Relaxed structures: Fd-3m TiW(111) [bcc (111)] on R3m NiS(11-20)

5 cells of TiW(111) on 5 of NiS(11-20), with [1-21] along [1-105]; the film is strained by +2.2% and −4.2% in the plane and +1.2% along its normal. The learned potential PET-MAD placed the film on the substrate, for up to three pairs of terminations. DFT then relaxed up to 6 Å on each side of the interface, with the rest of the substrate held and the rest of the film rigid, and the same atoms of each slab alone.

The interface (45 Ni, 45 S, 40 Ti and 40 W atoms), relaxed in r2SCAN+rVV10:
170
Lattice="-5.196 -5.4683 0 10.3921 -5.4683 0 0 0 40.96" pbc="T T F"
S 5.253 -10.03 6.635
S -2.022 -4.561 6.635
S 1.096 -4.561 6.635
S 4.214 -4.561 6.635
S 7.331 -4.561 6.635
Ni -3.618 -6.003 7.396
Ni -0.5 -6.003 7.396
Ni 2.617 -6.003 7.396
Ni 5.735 -6.003 7.396
Ni 8.853 -6.003 7.396
Ni 3.773 -9.172 8.02
Ni -3.502 -3.703 8.02
Ni -0.384 -3.703 8.02
Ni 2.734 -3.703 8.02
Ni 5.851 -3.703 8.02
S 1.038 -7.117 8.346
S 4.156 -7.117 8.346
S 7.273 -7.117 8.346
S -0.001 -1.649 8.346
S 3.116 -1.648 8.346
S 3.642 -9.992 10.033
S -3.632 -4.524 10.033
S -0.515 -4.524 10.033
S 2.603 -4.524 10.033
S 5.721 -4.524 10.033
Ni -2.112 -6.188 10.369
Ni 1.006 -6.188 10.369
Ni 4.123 -6.188 10.369
Ni 7.241 -6.188 10.369
Ni -0.033 -0.72 10.369
Ni 5.193 -9.497 11.601
S -0.593 -7.308 11.601
S 2.525 -7.308 11.601
S 5.643 -7.308 11.601
Ni -2.082 -4.029 11.601
Ni 1.036 -4.029 11.601
Ni 4.153 -4.029 11.601
Ni 7.271 -4.029 11.601
S -1.632 -1.84 11.601
S 1.486 -1.84 11.601
Ni -2.082 -6.188 12.848
Ni 1.036 -6.188 12.848
Ni 4.153 -6.188 12.848
Ni 7.271 -6.188 12.848
Ni -0.003 -0.72 12.848
S 3.564 -10.017 13.195
S -3.71 -4.548 13.195
S -0.593 -4.548 13.195
S 2.525 -4.548 13.195
S 5.643 -4.548 13.195
S 1.447 -7.397 14.647
S -1.62 -7.25 14.794
S 7.722 -7.274 14.803
S 4.566 -7.225 14.815
S 0.482 -1.812 14.78
Ni 3.138 -8.885 14.987
Ni 6.284 -8.905 15.073
Ni 5.127 -3.499 15.053
Ni -1.043 -3.396 15.112
Ni 2.11 -3.444 15.125
S 4.626 -9.934 16.218
Ni 0.043 -6.807 16.234
Ni 2.963 -6.814 16.21
Ni -0.996 -1.104 16.188
Ni 6.187 -6.785 16.319
S 3.536 -4.703 16.305
S 0.381 -4.625 16.347
S 6.569 -4.678 16.355
Ni 2.266 -1.27 16.408
S -2.614 -4.536 16.563
Ni 2.936 -9.056 17.438
Ni 5.032 -3.679 17.549
Ni -0.738 -3.041 17.526
Ni 6.133 -8.971 17.576
Ni 2.16 -3.82 17.66
S 1.368 -7.613 17.886
Ni -1.085 -5.383 17.98
S 1.175 -1.995 18.154
S 8.617 -6.219 18.337
S 5.21 -7.162 18.43
Ni 6.587 -5.425 18.607
S 2.093 -5.374 19.329
S -4.261 -4.489 19.5
Ti 7.359 -7.716 19.633
S -1.365 -6.779 19.585
S -0.891 -3.486 19.562
S 4.948 -4.347 20.088
Ni 1.408 -1.106 20.158
S 3.146 -8.781 20.321
Ni 0.203 -5.209 20.334
Ti 2.537 -3.301 20.319
Ti 0.98 -7.679 20.387
Ti 9.331 -5.529 20.514
Ni 5.311 -6.579 20.857
Ti -2.315 -4.687 20.907
Ti 2.805 -5.88 21.563
Ti 6.868 -4.856 21.575
Ti -0.287 -2.626 21.642
Ti 5.725 -8.972 21.694
Ti -1.403 -6.913 21.945
W 7.6 -7.309 22.555
W 4.482 -4.005 22.575
W 3.392 -8.351 22.662
W 0.329 -5.116 22.8
W 1.304 -0.726 22.751
W 1.021 -7.679 23.507
W 5.172 -6.569 23.51
W 9.296 -5.484 23.483
W 2.073 -3.321 23.491
W -2.138 -4.362 23.584
Ti 2.755 -5.841 24.424
Ti 6.892 -4.763 24.442
Ti 5.815 -9.086 24.494
Ti -0.329 -2.544 24.455
Ti -1.426 -6.949 24.566
Ti 7.597 -7.274 25.346
Ti 3.412 -8.363 25.39
Ti -3.861 -6.169 25.431
Ti 0.345 -5.091 25.419
Ti 4.478 -4.025 25.386
W 1.009 -7.64 26.319
W 5.166 -6.547 26.319
W 9.323 -5.453 26.319
W -2.108 -4.359 26.319
W 2.048 -3.266 26.319
W 5.862 -9.106 27.24
W -1.413 -6.918 27.24
W 2.744 -5.825 27.24
W 6.901 -4.731 27.24
W -0.374 -2.544 27.24
Ti 3.437 -8.374 28.169
Ti 7.593 -7.281 28.169
Ti 0.319 -5.093 28.169
Ti 4.476 -4 28.169
Ti 1.358 -0.719 28.169
Ti 1.01 -7.644 29.098
Ti 5.167 -6.55 29.098
Ti 9.324 -5.456 29.098
Ti -2.108 -4.363 29.098
Ti 2.049 -3.269 29.098
W 5.859 -9.087 30.013
W -1.416 -6.9 30.013
W 2.741 -5.806 30.013
W 6.898 -4.713 30.013
W -0.376 -2.525 30.013
W 3.436 -8.361 30.926
W 7.593 -7.268 30.926
W -3.838 -6.174 30.926
W 0.319 -5.08 30.926
W 4.476 -3.987 30.926
Ti 1.011 -7.631 31.835
Ti 5.168 -6.537 31.835
Ti 9.325 -5.444 31.835
Ti -2.107 -4.35 31.835
Ti 2.05 -3.256 31.835
Ti 5.857 -9.079 32.913
Ti -1.417 -6.892 32.913
Ti 2.74 -5.798 32.913
Ti 6.896 -4.704 32.913
Ti -0.378 -2.517 32.913
W 3.431 -8.345 33.619
W 7.588 -7.252 33.619
W -3.843 -6.158 33.619
W 0.314 -5.064 33.619
W 4.471 -3.971 33.619
W 1.01 -7.618 34.339
W 5.167 -6.524 34.339
W 9.324 -5.431 34.339
W -2.108 -4.337 34.339
W 2.049 -3.243 34.339

The strained slab of Fd-3m TiW(111) [bcc (111)] alone (40 Ti and 40 W atoms), relaxed in r2SCAN+rVV10:
80
Lattice="-5.196 -5.4683 0 10.3921 -5.4683 0 0 0 28" pbc="T T F"
Ti 7.829 -7.386 6.949
Ti 9.602 -5.506 7.613
Ti 2.058 -3.8 7.642
Ti 0.695 -7.583 7.711
Ti -2.058 -4.46 7.673
Ti 6.8 -4.943 8.437
Ti 5.786 -8.863 8.5
Ti 3.013 -6.108 8.473
Ti -0.312 -2.552 8.456
Ti -1.638 -7.013 8.585
W 0.32 -5.184 9.265
W -3.898 -6.068 9.417
W 4.444 -3.997 9.384
W 3.343 -8.502 9.492
W 7.648 -7.305 9.456
W 0.982 -7.692 10.289
W 5.136 -6.592 10.262
W 9.32 -5.454 10.314
W -2.119 -4.364 10.324
W 2.047 -3.353 10.28
Ti 2.721 -5.872 11.244
Ti 6.851 -4.762 11.224
Ti -0.329 -2.572 11.221
Ti 5.834 -9.1 11.266
Ti -1.445 -6.92 11.252
Ti 7.583 -7.296 12.118
Ti 0.317 -5.117 12.1
Ti 3.422 -8.388 12.171
Ti 4.458 -4.039 12.164
Ti 1.334 -0.724 12.171
W 1 -7.662 13.076
W 5.157 -6.569 13.076
W 9.314 -5.475 13.076
W -2.117 -4.381 13.076
W 2.04 -3.288 13.076
W 5.853 -9.128 13.998
W -1.422 -6.94 13.998
W 2.735 -5.847 13.998
W 6.892 -4.753 13.998
W -0.383 -2.566 13.998
Ti 3.428 -8.396 14.927
Ti 7.585 -7.303 14.927
Ti 0.31 -5.115 14.927
Ti 4.467 -4.022 14.927
Ti 1.349 -0.741 14.927
Ti 1.001 -7.665 15.856
Ti 5.158 -6.572 15.856
Ti 9.315 -5.478 15.856
Ti -2.116 -4.385 15.856
Ti 2.04 -3.291 15.856
W 5.85 -9.109 16.771
W -1.424 -6.922 16.771
W 2.732 -5.828 16.771
W 6.889 -4.735 16.771
W -0.385 -2.547 16.771
W 3.428 -8.383 17.684
W 7.584 -7.29 17.684
W 0.31 -5.102 17.684
W 4.467 -4.009 17.684
W 1.349 -0.728 17.684
Ti 1.002 -7.653 18.592
Ti 5.159 -6.559 18.592
Ti 9.316 -5.465 18.592
Ti -2.115 -4.372 18.592
Ti 2.041 -3.278 18.592
Ti 5.848 -9.101 19.671
Ti -1.426 -6.913 19.671
Ti 2.731 -5.82 19.671
Ti 6.888 -4.726 19.671
Ti -0.387 -2.539 19.671
W 3.423 -8.367 20.377
W 7.58 -7.274 20.377
W 0.305 -5.086 20.377
W 4.462 -3.993 20.377
W 1.344 -0.712 20.377
W 1.001 -7.64 21.096
W 5.158 -6.546 21.096
W 9.315 -5.452 21.096
W -2.116 -4.359 21.096
W 2.04 -3.265 21.096

The interface (45 Ni, 45 S, 40 Ti and 40 W atoms), relaxed in r2SCAN+rVV10:
170
Lattice="-5.196 -5.4683 0 10.3921 -5.4683 0 0 0 40.96" pbc="T T F"
S -4.088 -4.793 6.732
S -0.97 -4.793 6.732
S 2.148 -4.793 6.732
S 5.265 -4.793 6.732
S 8.383 -4.793 6.732
Ni -2.564 -6.23 7.365
Ni 0.554 -6.23 7.365
Ni 3.672 -6.23 7.365
Ni 6.789 -6.23 7.365
Ni -0.485 -0.761 7.365
S -1.021 -7.402 8.286
S 2.096 -7.402 8.286
S 5.214 -7.402 8.286
S 8.332 -7.402 8.286
S 1.057 -1.934 8.286
Ni 5.075 -9.557 8.488
Ni -2.199 -4.088 8.488
Ni 0.918 -4.088 8.488
Ni 4.036 -4.088 8.488
Ni 7.154 -4.088 8.488
Ni -2.069 -6.136 9.83
Ni 1.048 -6.136 9.83
Ni 4.166 -6.136 9.83
Ni 7.283 -6.136 9.83
Ni 0.009 -0.667 9.83
S 3.538 -9.99 10.051
S -3.736 -4.522 10.051
S -0.619 -4.522 10.051
S 2.499 -4.522 10.051
S 5.616 -4.522 10.051
S -1.632 -7.282 11.634
S 1.486 -7.282 11.634
S 4.603 -7.282 11.634
S 7.721 -7.282 11.634
S 0.447 -1.814 11.634
Ni 3.114 -8.922 11.981
Ni 6.232 -8.922 11.981
Ni -1.043 -3.454 11.981
Ni 2.075 -3.454 11.981
Ni 5.193 -3.454 11.981
S 4.603 -10.042 13.228
Ni -0.004 -6.763 13.228
Ni 3.114 -6.763 13.228
Ni 6.232 -6.763 13.228
S -2.671 -4.574 13.228
S 0.446 -4.574 13.228
S 3.564 -4.574 13.228
S 6.682 -4.574 13.228
Ni -1.043 -1.295 13.228
Ni 2.075 -1.295 13.228
Ni 3.114 -8.922 14.474
Ni 6.232 -8.922 14.474
Ni -1.043 -3.454 14.474
Ni 2.075 -3.454 14.474
Ni 5.193 -3.454 14.474
S -1.638 -7.276 14.848
S 7.75 -7.312 14.811
S 1.502 -7.23 14.804
S 0.482 -1.781 14.793
S 4.657 -7.329 14.938
Ni 3.537 -5.382 15.28
S 8.832 -4.793 16.244
S -0.737 -4.599 16.314
Ni 7.218 -6.13 16.535
S 5.583 -4.631 16.464
Ni 0.272 -0.493 16.532
S -3.743 -4.144 16.629
Ni 1 -6.044 16.723
Ni -2.303 -6.085 16.818
S 2.425 -4.265 16.827
Ni 4.663 -6.573 17.089
S 2.619 -7.28 17.589
Ni 7.476 -3.959 17.62
Ni 4.81 -9.228 17.756
Ni -1.94 -3.565 17.752
S -0.584 -7.144 17.908
Ni 0.559 -3.92 17.988
S 1.18 -1.847 17.969
Ni 4.342 -3.866 18.158
S 8.49 -7.17 18.939
Ni 2.474 -5.513 18.863
S 5.315 -7.564 19.148
Ni -0.165 -0.484 19.112
Ni -1.674 -5.686 19.198
S 6.341 -4.181 19.453
Ti 2.985 -7.975 19.786
S 3.211 -3.569 20.094
Ti 0.243 -7.293 20.232
Ni 6.874 -6.447 20.224
S -3.638 -5.263 20.16
S -0.044 -4.611 20.169
Ti 1.245 -2.295 20.396
Ti 4.524 -5.557 20.485
Ti -2.292 -3.399 20.553
S 3.841 -9.767 21.21
Ti 1.948 -5.125 21.501
Ti -1.078 -1.295 21.532
Ti 5.404 -8.058 21.599
Ti -1.806 -6.012 21.66
Ti 6.524 -4.017 21.761
W 2.882 -7.456 22.542
W -4.343 -5.176 22.523
W 3.887 -3.111 22.457
W -0.277 -3.954 22.576
W 7.001 -6.367 22.772
W 0.452 -6.795 23.381
W 4.547 -5.608 23.419
W 1.485 -2.245 23.397
W -2.651 -3.377 23.467
W 3.586 -9.953 23.616
Ti 2.099 -4.852 24.303
Ti 5.326 -8.123 24.436
Ti -1.914 -5.957 24.363
Ti -0.902 -1.564 24.411
Ti 6.28 -3.797 24.451
Ti 2.84 -7.392 25.269
Ti -4.375 -5.205 25.298
Ti -0.244 -4.088 25.328
Ti 3.884 -3.038 25.273
Ti 7.025 -6.299 25.381
W 3.557 -9.942 26.248
W 0.44 -6.661 26.248
W 4.597 -5.567 26.248
W -2.678 -3.38 26.248
W 1.479 -2.286 26.248
W 5.292 -8.127 27.17
W -1.982 -5.939 27.17
W 2.175 -4.846 27.17
W 6.331 -3.752 27.17
W -0.943 -1.565 27.17
Ti 2.867 -7.395 28.099
Ti 7.024 -6.301 28.099
Ti -4.407 -5.208 28.099
Ti -0.251 -4.114 28.099
Ti 3.906 -3.021 28.099
Ti 3.558 -9.945 29.027
Ti 0.441 -6.664 29.027
Ti 4.597 -5.571 29.027
Ti -2.677 -3.383 29.027
Ti 1.48 -2.29 29.027
W 5.289 -8.108 29.942
W -1.985 -5.921 29.942
W 2.172 -4.827 29.942
W 6.329 -3.734 29.942
W -0.946 -1.546 29.942
W 2.867 -7.382 30.856
W 7.024 -6.289 30.856
W -4.408 -5.195 30.856
W -0.251 -4.101 30.856
W 3.906 -3.008 30.856
Ti 3.559 -9.933 31.764
Ti 0.442 -6.652 31.764
Ti 4.599 -5.558 31.764
Ti -2.676 -3.371 31.764
Ti 1.481 -2.277 31.764
Ti 5.288 -8.1 32.843
Ti -1.987 -5.912 32.843
Ti 2.17 -4.819 32.843
Ti 6.327 -3.725 32.843
Ti -0.948 -1.538 32.843
W 2.862 -7.366 33.548
W 7.019 -6.272 33.548
W -4.412 -5.179 33.548
W -0.256 -4.085 33.548
W 3.901 -2.991 33.548
W 3.558 -9.92 34.268
W 0.44 -6.639 34.268
W 4.597 -5.545 34.268
W -2.677 -3.358 34.268
W 1.48 -2.264 34.268

The interface (45 Ni, 45 S, 40 Ti and 40 W atoms), relaxed in r2SCAN+rVV10:
170
Lattice="-5.196 -5.4683 0 10.3921 -5.4683 0 0 0 40.96" pbc="T T F"
S 0.726 -7.311 6.683
S 3.844 -7.311 6.683
S 6.961 -7.311 6.683
S -0.313 -1.843 6.683
S 2.804 -1.843 6.683
Ni 2.257 -8.627 7.335
Ni 5.375 -8.627 7.335
Ni -1.9 -3.159 7.335
Ni 1.218 -3.159 7.335
Ni 4.335 -3.159 7.335
S 3.771 -9.979 8.236
S -3.503 -4.511 8.236
S -0.386 -4.511 8.236
S 2.732 -4.511 8.236
S 5.85 -4.511 8.236
Ni -2.213 -6.294 8.651
Ni 0.904 -6.294 8.651
Ni 4.022 -6.294 8.651
Ni 7.139 -6.294 8.651
Ni -0.135 -0.826 8.651
Ni 5.257 -9.51 9.899
S -0.675 -7.311 9.934
S 2.443 -7.311 9.934
S 5.561 -7.311 9.934
Ni -2.018 -4.042 9.899
Ni 1.1 -4.042 9.899
Ni 4.217 -4.042 9.899
Ni 7.335 -4.042 9.899
S -1.714 -1.842 9.934
S 1.404 -1.842 9.934
Ni -2.119 -6.175 11.146
Ni 0.999 -6.175 11.146
Ni 4.117 -6.175 11.146
Ni 7.234 -6.175 11.146
Ni -0.04 -0.707 11.146
S 3.564 -10.017 11.496
S -3.71 -4.548 11.496
S -0.593 -4.548 11.496
S 2.525 -4.548 11.496
S 5.643 -4.548 11.496
S -1.632 -7.282 13.044
S 1.486 -7.282 13.044
S 4.603 -7.282 13.044
S 7.721 -7.282 13.044
S 0.447 -1.814 13.044
Ni 3.114 -8.922 13.391
Ni 6.232 -8.922 13.391
Ni -1.043 -3.454 13.391
Ni 2.075 -3.454 13.391
Ni 5.193 -3.454 13.391
Ni 6.23 -6.75 14.589
Ni 0.005 -6.742 14.627
Ni 3.133 -6.742 14.639
S 3.539 -4.564 14.638
S 6.699 -4.561 14.552
Ni -1.007 -1.337 14.644
S 4.596 -10.065 14.693
Ni 2.083 -1.325 14.66
S -2.733 -4.583 14.771
S 0.411 -4.566 14.762
Ni 3.133 -8.926 15.843
Ni 5.165 -3.419 15.779
Ni 6.137 -8.871 15.864
Ni -1.11 -3.457 15.984
Ni 2.109 -3.472 15.957
S -1.561 -7.266 16.206
S 4.649 -7.269 16.221
S 7.747 -7.295 16.198
S 1.562 -7.332 16.315
S 0.496 -1.835 16.36
S 5.922 -4.654 17.425
Ni 7.819 -5.622 17.533
S 2.576 -4.665 17.925
Ni -0.039 -0.509 17.982
Ni 4.37 -6.05 18.073
Ni 2.254 -8.76 18.161
S -1.088 -4.321 18.225
Ni 1.21 -6.308 18.254
Ni -2.47 -6.143 18.943
S -0.552 -7.377 18.985
S -3.999 -4.633 19.106
S 4.034 -7.932 19.224
Ni 0.867 -3.806 19.165
S 8.593 -6.556 19.298
Ni 5.23 -3.918 19.328
Ti 6.441 -7.819 19.957
Ni -1.383 -3.101 20.083
Ni 4.504 -9.833 20.193
S 2.212 -2.425 20.285
S 1.773 -6.616 20.498
S 5.77 -5.574 20.54
Ti -0.544 -5.488 20.458
Ti 3.143 -4.584 20.475
Ti 0.27 -1.17 20.554
Ti 2.169 -8.94 20.675
Ti 4.036 -7.088 21.55
Ti -3.289 -4.709 21.513
Ti -0.279 -8.029 21.597
Ti 8.067 -6.028 21.596
Ti 0.751 -3.667 21.825
W -1.635 -2.957 22.633
W 2.562 -1.8 22.61
W 4.611 -9.579 22.654
W 1.511 -6.199 22.763
W 5.616 -5.054 22.802
W 2.209 -8.782 23.543
W 6.352 -7.736 23.487
W -0.933 -5.471 23.505
W 0.108 -1.121 23.482
W 3.224 -4.367 23.554
Ti -0.244 -8.014 24.448
Ti 3.936 -6.948 24.426
Ti 8.049 -5.859 24.425
Ti -3.355 -4.755 24.401
Ti 0.818 -3.646 24.51
Ti 4.619 -9.494 25.362
Ti 1.498 -6.197 25.445
Ti 5.635 -5.101 25.443
Ti -1.64 -2.911 25.386
Ti 2.542 -1.781 25.373
W 2.184 -8.738 26.31
W 6.341 -7.644 26.31
W -0.933 -5.457 26.31
W 3.224 -4.363 26.31
W 0.106 -1.082 26.31
W -0.238 -8.016 27.232
W 3.919 -6.922 27.232
W 8.076 -5.829 27.232
W -3.355 -4.735 27.232
W 0.802 -3.641 27.232
Ti 4.612 -9.472 28.16
Ti 1.494 -6.191 28.16
Ti 5.651 -5.097 28.16
Ti -1.624 -2.91 28.16
Ti 2.533 -1.816 28.16
Ti 2.185 -8.741 29.089
Ti 6.342 -7.647 29.089
Ti -0.932 -5.46 29.089
Ti 3.224 -4.366 29.089
Ti 0.107 -1.085 29.089
W -0.24 -7.997 30.004
W 3.917 -6.904 30.004
W 8.073 -5.81 30.004
W -3.358 -4.716 30.004
W 0.799 -3.623 30.004
W 4.612 -9.459 30.918
W 1.494 -6.178 30.918
W 5.651 -5.084 30.918
W -1.624 -2.897 30.918
W 2.533 -1.803 30.918
Ti 2.186 -8.728 31.826
Ti 6.343 -7.635 31.826
Ti -0.931 -5.447 31.826
Ti 3.226 -4.354 31.826
Ti 0.108 -1.073 31.826
Ti -0.242 -7.989 32.905
Ti 3.915 -6.895 32.905
Ti 8.072 -5.802 32.905
Ti -3.36 -4.708 32.905
Ti 0.797 -3.614 32.905
W 4.607 -9.443 33.61
W 1.489 -6.162 33.61
W 5.646 -5.068 33.61
W -1.629 -2.881 33.61
W 2.528 -1.787 33.61
W 2.185 -8.715 34.33
W 6.342 -7.622 34.33
W -0.932 -5.434 34.33
W 3.224 -4.341 34.33
W 0.107 -1.06 34.33
